Relaxed structures: Im-3m Nb(110) on Fm-3m Na2O(111)

8 cells of Nb(110) on 5 of Na2O(111), with [001] along [1-21]; the film is strained by +3.6% and +1.5% in the plane and −3.8% along its normal. The learned potential PET-MAD placed the film on the substrate, for up to three pairs of terminations. DFT then relaxed up to 6 Å on each side of the interface, with the rest of the substrate held and the rest of the film rigid, and the same atoms of each slab alone.

The interface (Na60Nb40O30), relaxed in r2SCAN+rVV10:
130
Lattice="0 6.6883 0 -9.6538 -3.3442 0 0 0 43.2" pbc="T T F"
Na -7.717 -0.005 6.967
Na -3.856 -0.005 6.967
Na -9.648 3.339 6.967
Na -5.787 3.339 6.967
Na -1.925 3.339 6.967
O -7.718 -2.231 7.789
O -9.649 1.113 7.789
O -5.787 1.113 7.789
O -1.926 1.113 7.789
O -3.856 4.457 7.789
Na -9.648 -1.116 8.595
Na -5.786 -1.116 8.595
Na -7.717 2.228 8.595
Na -3.855 2.228 8.595
Na -1.925 5.572 8.595
Na -7.723 -2.232 10.172
Na -5.792 1.112 10.172
Na -1.931 1.112 10.172
Na -3.862 4.456 10.172
Na 0 4.456 10.172
O -9.651 -1.116 10.952
O -5.789 -1.116 10.952
O -7.72 2.228 10.952
O -3.859 2.228 10.952
O -1.928 5.572 10.952
Na -7.723 0 11.739
Na -3.862 0 11.739
Na 0 0 11.739
Na -5.792 3.344 11.739
Na -1.931 3.344 11.739
Na -5.792 -1.115 13.316
Na -7.723 2.229 13.316
Na -3.862 2.229 13.316
Na 0 2.229 13.316
Na -1.931 5.574 13.316
O -7.723 0 14.104
O -3.862 0 14.104
O 0 0 14.104
O -5.792 3.344 14.104
O -1.931 3.344 14.104
Na -7.723 -2.229 14.892
Na -5.792 1.115 14.892
Na -1.931 1.115 14.892
Na -3.862 4.459 14.892
Na 0 4.459 14.892
Na -7.723 0 16.469
Na -3.862 0 16.469
Na 0 0 16.469
Na -5.792 3.344 16.469
Na -1.931 3.344 16.469
O -7.723 -2.229 17.257
O -5.792 1.115 17.257
O -1.931 1.115 17.257
O -3.862 4.459 17.257
O 0 4.459 17.257
Na -5.792 -1.115 18.045
Na -7.723 2.229 18.045
Na -3.862 2.229 18.045
Na 0 2.229 18.045
Na -1.931 5.574 18.045
Na -7.725 -2.23 19.622
Na -5.795 1.114 19.625
Na -1.934 1.114 19.623
Na -3.861 4.458 19.623
Na -0.001 4.458 19.624
O -5.794 -1.116 20.408
O -7.725 2.229 20.407
O -3.864 2.228 20.409
O -0.003 2.228 20.408
O -1.932 5.572 20.409
Na -7.725 -0.008 21.194
Na -3.865 -0.003 21.193
Na -0.004 0.004 21.189
Na -5.793 3.348 21.189
Na -1.932 3.341 21.194
Na -5.794 -1.12 22.808
Na -7.726 2.232 22.782
Na -3.87 2.228 22.797
Na -0.006 2.225 22.809
Na -1.929 5.572 22.797
O -7.727 -0.006 23.538
O -3.864 -0.004 23.538
O -0.003 0.003 23.535
O -5.798 3.348 23.536
O -1.937 3.34 23.54
Na -7.728 -2.244 24.404
Na -9.634 1.119 24.387
Na -5.817 1.119 24.386
Na -1.96 1.107 24.4
Na -3.841 4.453 24.401
Nb -7.753 -0.72 27.429
Nb -0.449 0.931 27.443
Nb -5.379 4.269 27.441
Nb -2.935 -0.734 27.459
Nb -5.287 0.926 27.536
Nb -7.741 2.609 27.462
Nb -2.908 2.612 27.453
Nb -0.549 4.257 27.532
Nb -7.746 -2.409 29.593
Nb -5.338 -0.745 29.603
Nb -7.747 0.933 29.59
Nb -2.909 0.932 29.596
Nb -5.333 2.61 29.604
Nb -0.501 2.599 29.606
Nb -2.93 4.277 29.597
Nb -0.503 5.953 29.598
Nb -7.746 -0.741 31.844
Nb -2.919 -0.741 31.844
Nb -5.333 0.931 31.844
Nb -0.506 0.931 31.844
Nb -7.746 2.603 31.844
Nb -2.919 2.603 31.844
Nb -5.333 4.275 31.844
Nb -0.506 4.275 31.844
Nb -7.746 -2.416 34.117
Nb -5.333 -0.744 34.117
Nb -7.746 0.928 34.117
Nb -2.919 0.928 34.117
Nb -5.333 2.6 34.117
Nb -0.506 2.6 34.117
Nb -2.919 4.272 34.117
Nb -0.506 5.944 34.117
Nb -7.744 -0.75 36.264
Nb -2.917 -0.75 36.264
Nb -5.33 0.922 36.264
Nb -0.503 0.922 36.264
Nb -7.744 2.595 36.264
Nb -2.917 2.595 36.264
Nb -5.33 4.267 36.264
Nb -0.503 4.267 36.264

The strained slab of Im-3m Nb(110) alone (Nb40), relaxed in r2SCAN+rVV10:
40
Lattice="0 6.6883 0 -9.6538 -3.3442 0 0 0 22.4" pbc="T T F"
Nb -7.748 -0.751 6.833
Nb -2.921 -0.75 6.832
Nb -5.333 0.922 6.833
Nb -0.506 0.922 6.833
Nb -7.748 2.594 6.833
Nb -2.921 2.594 6.833
Nb -5.334 4.266 6.833
Nb -0.506 4.266 6.833
Nb -7.747 -2.417 8.957
Nb -5.333 -0.745 8.957
Nb -7.747 0.927 8.957
Nb -2.92 0.928 8.957
Nb -5.333 2.599 8.956
Nb -0.506 2.6 8.957
Nb -2.92 4.272 8.956
Nb -0.506 5.944 8.957
Nb -7.747 -0.738 11.2
Nb -2.92 -0.738 11.2
Nb -5.334 0.934 11.2
Nb -0.507 0.934 11.2
Nb -7.747 2.606 11.2
Nb -2.92 2.606 11.2
Nb -5.334 4.278 11.2
Nb -0.507 4.278 11.2
Nb -7.747 -2.413 13.474
Nb -5.334 -0.741 13.474
Nb -7.747 0.931 13.474
Nb -2.92 0.931 13.474
Nb -5.334 2.603 13.474
Nb -0.507 2.603 13.474
Nb -2.92 4.275 13.474
Nb -0.507 5.947 13.474
Nb -7.745 -0.746 15.62
Nb -2.918 -0.746 15.62
Nb -5.331 0.926 15.62
Nb -0.504 0.926 15.62
Nb -7.745 2.598 15.62
Nb -2.918 2.598 15.62
Nb -5.331 4.27 15.62
Nb -0.504 4.27 15.62
